Relaxed point defects in SiGe2Be3As6 (I-42d)

Each is one defect in a periodic cell, named by the atoms that it adds and removes. Nearby atoms may have rearranged, and its site needn't be the most stable one. Unless it was free, the lattice is the bulk crystal's, which may come from another functional.

One interstitial H atom (As48Be24Ge16HSi8, charge +1), loosely relaxed in r2SCAN+rVV10:
97
Lattice="0 10.7251 0 10.7251 5.3625 0 2.6813 -2.6813 -16.1239" pbc="T T T"
As 6.626 9.329 -14.916
As 3.977 1.221 -14.796
As 9.373 1.222 -14.84
As 6.729 4.143 -14.815
As 12.096 4.138 -14.815
As 3.955 6.526 -14.83
As 9.355 6.548 -14.806
As 12.088 9.497 -14.818
H 7.7 9.481 -13.795
Ge 5.348 2.695 -13.454
Ge 10.726 8.033 -13.463
Be 2.668 -0.007 -13.447
Ge 10.727 2.684 -13.448
Be 2.659 5.337 -13.441
Be 8.035 5.343 -13.446
Ge 5.277 7.945 -13.407
Be 8.152 10.89 -13.338
As 6.811 1.357 -12.067
As 3.865 4.02 -12.084
As 9.23 4.014 -12.09
As 6.851 6.681 -12.085
As 12.204 6.696 -12.091
As 3.852 9.38 -12.088
As 9.266 9.378 -12.059
As 12.212 12.06 -12.095
Be 2.679 2.67 -10.743
Be 8.043 2.682 -10.734
Ge 5.356 5.35 -10.716
Ge 10.721 5.352 -10.731
Be 2.671 8.033 -10.736
Be 8.032 8.037 -10.738
Ge 5.352 10.701 -10.719
Ge 10.748 10.742 -10.701
As 3.985 1.457 -9.375
As 6.734 3.886 -9.365
As 12.092 3.886 -9.37
As 3.989 6.828 -9.369
As 9.35 6.823 -9.379
As 6.734 9.244 -9.366
As 12.105 9.245 -9.366
As 9.347 12.194 -9.365
Si 2.678 -0.01 -8.06
Be 5.362 2.665 -8.066
Si 2.684 5.358 -8.057
Si 8.044 5.358 -8.061
Be 5.363 8.033 -8.055
Be 10.723 8.034 -8.066
Si 8.044 10.716 -8.058
Be 10.724 13.4 -8.057
As 1.209 1.301 -6.752
As 4.151 4.039 -6.757
As 4.149 9.408 -6.751
As 9.516 9.406 -6.753
As 6.576 12.027 -6.75
As 9.51 4.047 -6.748
As 1.211 6.665 -6.748
As 6.58 6.663 -6.744
Ge 2.679 2.672 -5.4
Be 5.364 5.346 -5.393
Be 10.726 5.354 -5.386
Ge 2.681 8.038 -5.398
Ge 8.055 8.034 -5.393
Be 5.364 10.716 -5.389
Be 10.727 10.714 -5.386
Ge 8.043 13.398 -5.394
As 4.017 1.181 -4.04
As 1.344 4.159 -4.033
As 6.705 4.163 -4.033
As 4.018 6.535 -4.05
As 9.395 6.545 -4.025
As 1.34 9.526 -4.035
As 6.706 9.521 -4.041
As 9.384 11.906 -4.038
Ge 5.362 2.666 -2.692
Be 2.68 5.356 -2.694
Be 8.048 5.352 -2.687
Ge 5.373 8.011 -2.708
Ge 10.738 8.038 -2.667
Be 2.683 10.717 -2.69
Be 8.05 10.707 -2.696
Ge 10.724 13.397 -2.686
As 3.883 9.363 -1.356
As 1.492 1.296 -1.289
As 3.91 4.059 -1.328
As 1.462 6.659 -1.325
As 6.835 6.665 -1.32
As 9.257 9.403 -1.314
As 6.835 12.024 -1.328
As 9.255 14.764 -1.323
Si 5.401 10.624 -0.089
Be 2.663 2.769 -0.012
Si 5.362 5.37 -0.01
Be 2.675 8.019 -0.012
Be 8.05 8.029 -0.009
Si 10.72 10.719 -0.012
Be 8.049 13.387 -0.011
Si 10.715 16.073 -0.005

One interstitial H atom (As48Be24Ge16HSi8, charge -1), loosely relaxed in r2SCAN+rVV10:
97
Lattice="0 10.7251 0 10.7251 5.3625 0 2.6813 -2.6813 -16.1239" pbc="T T T"
Si 8.319 8.287 -15.851
H 9.215 9.123 -14.928
As 3.968 1.215 -14.813
As 9.332 1.199 -14.823
As 6.724 4.149 -14.817
As 12.105 4.133 -14.81
As 9.383 6.46 -14.789
As 3.99 6.556 -14.815
As 12.072 9.497 -14.824
As 6.624 9.568 -14.777
Ge 5.355 2.677 -13.462
Ge 10.712 2.664 -13.465
Be 2.665 5.343 -13.458
Ge 5.333 8.043 -13.452
Ge 10.708 7.998 -13.473
Be 2.674 -0.007 -13.433
Be 8.044 5.32 -13.431
Be 8 10.725 -13.44
As 6.842 1.358 -12.075
As 3.865 4.013 -12.095
As 9.237 3.996 -12.074
As 6.849 6.701 -12.105
As 12.227 6.706 -12.076
As 3.856 9.374 -12.075
As 9.224 9.365 -12.104
As 12.203 12.052 -12.099
Be 2.69 2.67 -10.73
Be 8.041 2.675 -10.72
Ge 5.362 5.359 -10.746
Ge 10.734 5.355 -10.74
Be 2.664 8.032 -10.74
Be 8.042 8.036 -10.747
Ge 5.357 10.723 -10.734
Ge 10.712 10.704 -10.746
As 3.996 1.463 -9.359
As 6.731 3.896 -9.367
As 12.092 3.888 -9.365
As 3.989 6.825 -9.381
As 9.353 6.822 -9.381
As 6.732 9.251 -9.378
As 12.095 9.251 -9.374
As 9.356 12.18 -9.37
Si 2.681 -0.006 -8.057
Be 5.365 2.68 -8.053
Si 2.683 5.358 -8.068
Si 8.045 5.363 -8.063
Be 5.358 8.042 -8.07
Be 10.72 8.038 -8.067
Si 8.043 10.717 -8.064
Be 10.725 13.398 -8.059
As 1.208 1.308 -6.752
As 1.223 6.67 -6.751
As 6.575 6.676 -6.759
As 4.146 4.054 -6.744
As 9.514 4.05 -6.749
As 4.151 9.411 -6.747
As 9.508 9.409 -6.749
As 6.581 12.033 -6.748
Ge 2.678 2.675 -5.388
Ge 8.045 2.681 -5.389
Be 5.361 5.38 -5.385
Be 10.736 5.357 -5.377
Ge 2.686 8.04 -5.381
Ge 8.034 8.042 -5.39
Be 5.367 10.724 -5.381
Be 10.738 10.721 -5.394
As 4.018 1.189 -4.031
As 1.343 4.17 -4.028
As 6.7 4.181 -4.046
As 4.038 6.575 -4.013
As 9.384 6.554 -4.038
As 1.362 9.541 -4.016
As 6.698 9.525 -4.028
As 9.408 11.921 -4.047
Ge 5.364 2.685 -2.694
Be 2.687 5.371 -2.683
Be 8.042 5.362 -2.691
Ge 10.719 8.043 -2.675
Be 8.057 10.725 -2.719
Ge 10.733 13.414 -2.673
Ge 5.328 8.098 -2.614
Be 2.725 10.698 -2.637
As 6.88 12.08 -1.408
As 1.47 1.312 -1.325
As 3.891 4.05 -1.317
As 1.483 6.692 -1.311
As 6.823 6.667 -1.332
As 9.254 9.421 -1.316
As 9.27 14.795 -1.314
As 4.003 9.53 -1.198
Be 2.638 2.699 -0.013
Si -0.001 5.378 -0.003
Si 5.36 5.366 -0.006
Be 8.061 8.005 -0.015
Be 2.721 8.093 -0.029
Si 0.019 10.724 -0.002
Be 8.041 13.412 -0.036

One interstitial H atom (As48Be24Ge16HSi8, atomic moments summing to 0.4 μB), loosely relaxed in r2SCAN+rVV10:
97
Lattice="0 10.7251 0 10.7251 5.3625 0 2.6813 -2.6813 -16.1239" pbc="T T T"
Si 2.681 8.031 -16.121
As 6.608 9.364 -14.956
As 3.963 1.221 -14.812
As 9.358 1.211 -14.833
As 6.726 4.141 -14.812
As 12.092 4.138 -14.815
As 3.96 6.531 -14.82
As 9.344 6.566 -14.812
As 12.08 9.502 -14.811
H 7.799 9.416 -13.784
Be 2.666 -0.003 -13.451
Be 8.037 5.35 -13.452
Ge 5.34 2.681 -13.45
Ge 10.725 2.671 -13.442
Be 2.659 5.341 -13.439
Ge 5.302 7.975 -13.429
Ge 10.708 8.043 -13.444
Be 8.153 10.842 -13.338
As 6.835 1.347 -12.078
As 3.858 4.026 -12.085
As 9.226 4.019 -12.098
As 6.869 6.69 -12.089
As 12.219 6.703 -12.091
As 3.848 9.388 -12.097
As 12.224 12.06 -12.085
As 9.243 9.403 -12.04
Be 2.687 2.672 -10.735
Be 8.052 2.675 -10.738
Ge 5.364 5.354 -10.73
Ge 10.725 5.356 -10.738
Be 2.677 8.04 -10.736
Be 8.034 8.039 -10.731
Ge 5.36 10.701 -10.733
Ge 10.77 10.718 -10.693
As 3.997 1.456 -9.378
As 6.736 3.882 -9.373
As 12.089 3.887 -9.371
As 3.992 6.827 -9.373
As 9.358 6.828 -9.375
As 6.733 9.247 -9.363
As 9.361 12.19 -9.372
As 12.132 9.246 -9.34
Si 2.679 -0.007 -8.068
Be 5.368 2.666 -8.063
Si 8.044 5.355 -8.07
Be 5.358 8.034 -8.06
Be 10.733 8.036 -8.061
Si 8.051 10.719 -8.066
Be 10.724 13.398 -8.057
Si 2.704 5.355 -8.046
As 1.211 1.298 -6.751
As 1.217 6.663 -6.751
As 6.571 6.659 -6.758
As 4.145 9.41 -6.752
As 9.515 9.407 -6.753
As 6.579 12.023 -6.751
As 4.166 4.035 -6.742
As 9.511 4.047 -6.75
Ge 2.679 2.673 -5.396
Be 5.371 5.344 -5.386
Be 10.719 5.355 -5.386
Ge 2.678 8.039 -5.394
Ge 8.04 8.032 -5.405
Be 5.361 10.714 -5.388
Be 10.727 10.714 -5.388
Ge 8.043 13.4 -5.393
As 4.014 6.533 -4.054
As 4.015 1.182 -4.04
As 1.336 4.159 -4.033
As 6.705 4.159 -4.023
As 9.372 6.547 -4.042
As 1.333 9.528 -4.033
As 6.701 9.518 -4.041
As 9.383 11.909 -4.041
Ge 5.354 2.665 -2.679
Be 2.671 5.357 -2.697
Be 8.045 5.353 -2.682
Ge 5.364 8.008 -2.699
Ge 10.72 8.022 -2.678
Be 2.68 10.716 -2.69
Be 8.046 10.708 -2.7
Ge 10.72 13.396 -2.679
As 3.876 9.369 -1.353
As 1.489 1.298 -1.291
As 3.897 4.064 -1.329
As 1.459 6.657 -1.315
As 6.835 6.664 -1.309
As 9.249 9.404 -1.32
As 6.834 12.02 -1.325
As 9.255 14.77 -1.317
Si 5.376 10.643 -0.083
Be 2.631 2.765 -0.036
Si 5.358 5.362 -0.004
Be 2.672 8.02 -0.006
Be 8.044 8.037 -0.003
Si 10.705 10.719 -0.009
Be 8.042 13.389 -0.007
